Computed properties of Sb2AgTe4 (P3m1)

Sb2AgTe4 was built from Nb2AgTe4 (P3m1; itself a constructed crystal) by replacing Nb by Sb.

VASP relaxed the cell in r2SCAN+rVV10, with PBE PAW potentials (Ag, Sb, Te), a 500 eV cutoff, Gaussian smearing of 0.1 eV. That geometry also served for the hybrid HSE06 (VASP).

Computing times, on virtual CPUs of a shared Intel Xeon server
Method | k-points | One run
r2SCAN+rVV10 (VASP) | 12×12×3 | 4.7 min on 4 CPUs
HSE06 (VASP) | 10×10×2 | 11 min on 16 CPUs
One run is the wall time to compute the 7-atom cell from scratch, at fixed geometry with those k-points, plus any analysis of its bands, orbitals and charges, which differs between methods. HSE06 (VASP) takes its exact exchange from every second k-point along each axis.

A machine-learned potential finds that this structure, once disturbed, distorts and gains at least 36 meV per atom. HSE06 tends to make a metal's bands too wide and its moments too large, so a GGA is often nearer to measurement. The density of states is a broadened average over interpolated bands, and can be 20% or more from the value at the Fermi level itself.

The crystal is trigonal (P3m1). Its primitive cell in POSCAR format:
Sb2AgTe4
1.0
4.0627 0 0
-2.0313 3.5184 0
0 0 15.4503
Sb Ag Te
2 1 4
Direct
0 0 0.2555
0.3333 0.6667 0.7035
0 0 0.0092
0 0 0.5784
0 0 0.8355
0.3333 0.6667 0.1097
0.3333 0.6667 0.3762

Method | Formation energy (eV/atom) | Volume per atom (Å³) | Density of states at E_F (states/eV per atom)
r2SCAN+rVV10 | 0.063 | 31.55 | 0.45
HSE06 | n/a | n/a | 0.37

It has no band gap in r2SCAN+rVV10, and the states at the Fermi level are mainly Te p. It has none in HSE06 either.

In r2SCAN+rVV10 it is unstable against its elements.